Relaxed structures: Co on InGaAs2(001)

The contact is strained to fit the semiconductor's face, in one or more orientations, and the learned potential PET-MAD chose the terminations. DFT then relaxed each cell, with the semiconductor's middle held.

A periodic cell with two interfaces (As48Co137Ga21In26), relaxed in r2SCAN:
232
Lattice="8.3083 0 0 0 12.4624 0 4.0161 -3.1559 37.0135" pbc="T T T"
As 2.077 0 0
As 6.231 0 0
As 2.077 4.154 0
As 6.231 4.154 0
As 2.077 8.308 0
As 6.231 8.308 0
In 2.077 2.077 1.597
In 6.231 2.077 1.597
In 2.077 6.231 1.597
In 6.231 6.231 1.597
In 2.077 10.385 1.597
In 6.231 10.385 1.597
As 4.154 2.077 3.195
As 8.308 2.077 3.195
As 4.154 6.231 3.195
As 8.308 6.231 3.195
As 4.154 10.385 3.195
As 8.308 10.385 3.195
Ga 4.154 0 4.557
Ga 8.308 0 4.557
Ga 4.154 4.154 4.557
Ga 8.308 4.154 4.557
Ga 4.154 8.308 4.557
Ga 8.308 8.308 4.557
As 2.092 4.174 5.868
As 6.229 4.169 5.915
As 2.067 8.386 5.876
As 2.103 -0.092 6.02
As 6.23 -0.089 5.985
As 6.226 8.296 5.954
In 1.489 6.286 7.334
In 2.518 2.105 7.418
In 6.991 6.223 7.416
In 6.187 2.081 7.49
In 6.234 10.269 7.744
In 2.05 10.262 7.78
In 3.152 6.417 9.474
As 4.092 9.66 9.495
As 8.247 9.687 9.526
Ga 7.788 2.064 9.602
Ga 4.258 2.199 9.582
As 9.264 -0.137 9.737
As 1.628 3.554 9.672
As 5.1 -0.291 9.753
As 5.788 5.813 9.779
Ga 8.52 5.912 11.407
Co 4.341 8.376 11.545
Co 2.341 2.176 11.58
Co 8.507 3.408 11.644
Co 6.476 7.21 11.611
Co 8.531 8.416 11.55
Co 6.441 9.655 11.613
Co 4.362 10.889 11.595
Co 8.533 10.939 11.555
Co 2.308 -0.298 11.686
Co 6.476 -0.308 11.675
Co 4.379 0.929 11.695
Co 8.516 0.957 11.73
Co 6.397 2.193 11.672
Co 4.378 3.462 11.69
Co 6.47 4.614 11.669
Co 2.316 4.698 11.679
Co 4.375 5.93 11.739
Co 2.28 9.658 11.661
Co 2.239 7.199 11.797
Co 7.895 9.663 13.547
Co 3.755 -0.338 13.647
Co 3.749 2.176 13.635
Co 1.682 3.396 13.617
Co 5.839 5.92 13.633
Co 7.93 7.166 13.635
Co 5.821 8.409 13.59
Co 3.749 9.643 13.571
Co 1.665 10.906 13.622
Co 5.814 10.896 13.6
Co 7.912 -0.337 13.657
Co 1.68 0.936 13.651
Co 5.831 0.918 13.653
Co 7.885 2.183 13.651
Co 5.822 3.431 13.667
Co 3.745 4.678 13.685
Co 7.92 4.669 13.672
Co 1.661 5.899 13.702
Co 3.757 7.181 13.658
Co 1.661 8.454 13.691
Co 2.289 -0.324 15.696
Co 6.444 -0.323 15.688
Co 4.366 0.925 15.704
Co 8.521 0.926 15.692
Co 2.288 2.171 15.71
Co 6.445 2.167 15.723
Co 4.364 3.415 15.709
Co 8.53 3.418 15.684
Co 2.285 4.665 15.714
Co 6.446 4.664 15.697
Co 4.375 5.915 15.716
Co 8.512 5.923 15.731
Co 2.294 7.161 15.703
Co 6.448 7.165 15.672
Co 4.375 8.411 15.702
Co 8.521 8.41 15.671
Co 2.308 9.661 15.697
Co 6.457 9.657 15.668
Co 4.377 10.892 15.7
Co 8.529 10.885 15.697
Co 3.741 -0.325 17.708
Co 7.896 -0.321 17.696
Co 5.815 0.916 17.719
Co 9.974 0.92 17.719
Co 3.745 2.166 17.715
Co 7.897 2.169 17.716
Co 5.817 3.417 17.712
Co 9.973 3.417 17.718
Co 3.745 4.667 17.703
Co 7.894 4.659 17.698
Co 5.822 5.92 17.698
Co 9.975 5.914 17.709
Co 3.737 7.163 17.703
Co 7.891 7.164 17.699
Co 5.816 8.409 17.667
Co 9.961 8.41 17.691
Co 3.734 9.65 17.707
Co 7.888 9.649 17.703
Co 5.816 10.891 17.698
Co 9.964 10.897 17.724
Co 4.381 -1.558 19.744
Co 8.528 -1.571 19.727
Co 2.299 -0.325 19.731
Co 6.457 -0.332 19.727
Co 4.376 0.924 19.742
Co 8.531 0.917 19.738
Co 2.299 2.17 19.723
Co 6.453 2.163 19.718
Co 4.371 3.412 19.73
Co 8.529 3.407 19.74
Co 2.295 4.665 19.737
Co 6.446 4.659 19.727
Co 4.376 5.904 19.742
Co 8.527 5.907 19.708
Co 2.294 7.16 19.747
Co 6.451 7.165 19.746
Co 4.385 8.408 19.727
Co 6.453 9.648 19.742
Co 2.299 9.651 19.747
Co 8.536 8.411 19.751
Co 7.907 4.648 21.696
Co 10.006 5.91 21.728
Co 3.745 7.153 21.694
Co 7.906 7.155 21.698
Co 5.85 8.408 21.737
Co 3.741 9.663 21.708
Co 5.852 -1.561 21.771
Co 9.988 -1.556 21.785
Co 3.749 -0.313 21.805
Co 7.911 -0.312 21.804
Co 5.848 0.917 21.791
Co 10.004 0.927 21.799
Co 3.757 2.158 21.807
Co 7.903 2.159 21.798
Co 5.838 3.396 21.768
Co 10.004 3.393 21.769
Co 3.753 4.65 21.776
Co 5.832 5.89 21.758
Co 9.975 8.424 21.795
Co 7.895 9.652 21.794
Co 4.389 -1.561 23.711
Co 8.547 -1.575 23.707
Co 4.426 0.93 23.747
Co 8.575 0.913 23.744
Co 4.404 3.42 23.707
Co 8.551 3.395 23.716
Co 4.377 5.892 23.704
As 4.405 8.4 23.75
Co 8.504 8.403 23.746
Co 6.457 -0.349 23.812
Co 10.61 -0.325 23.847
Co 6.461 2.173 23.837
Co 10.616 2.193 23.822
Co 6.489 4.587 23.774
Co 10.628 4.614 23.813
As 8.563 5.898 23.753
Co 6.479 7.128 23.793
Co 10.647 7.18 23.81
Co 10.631 9.71 23.812
Co 6.466 9.678 23.918
As 7.276 0.882 25.668
As 3.135 0.967 25.673
As 5.784 5.771 25.702
As 9.877 8.521 25.716
In 3.092 5.879 26.032
In 7.097 8.26 26.143
In 5.993 -1.464 26.405
In 10.126 3.293 26.419
In 10.206 -1.311 26.509
In 6.028 3.16 26.497
As 4.013 -1.174 28.203
As 8.11 -1.138 28.199
As 3.959 3.091 28.207
As 8.133 3.102 28.194
In 10.154 7.37 28.208
As 4.394 7.232 28.436
As 7.646 7.269 28.595
Ga 4.039 0.974 29.58
Ga 8.188 0.977 29.585
Ga 4.076 5.084 29.711
Ga 4.065 9.372 29.746
Ga 8.113 5.004 29.751
Ga 8.125 9.438 29.795
As 6.109 0.994 31.015
As 10.264 0.991 31.012
As 6.086 5.116 31.142
As 10.251 5.15 31.057
As 10.256 9.319 31.095
As 6.082 9.339 31.162
In 6.093 -1.079 32.691
In 10.247 -1.079 32.691
In 6.093 3.075 32.691
In 10.247 3.075 32.691
In 6.093 7.229 32.691
In 10.247 7.229 32.691
As 4.016 -1.079 34.288
As 8.17 -1.079 34.288
As 4.016 3.075 34.288
As 8.17 3.075 34.288
As 4.016 7.229 34.288
As 8.17 7.229 34.288
Ga 4.016 0.998 35.651
Ga 8.17 0.998 35.651
Ga 4.016 5.152 35.651
Ga 8.17 5.152 35.651
Ga 4.016 9.307 35.651
Ga 8.17 9.306 35.651
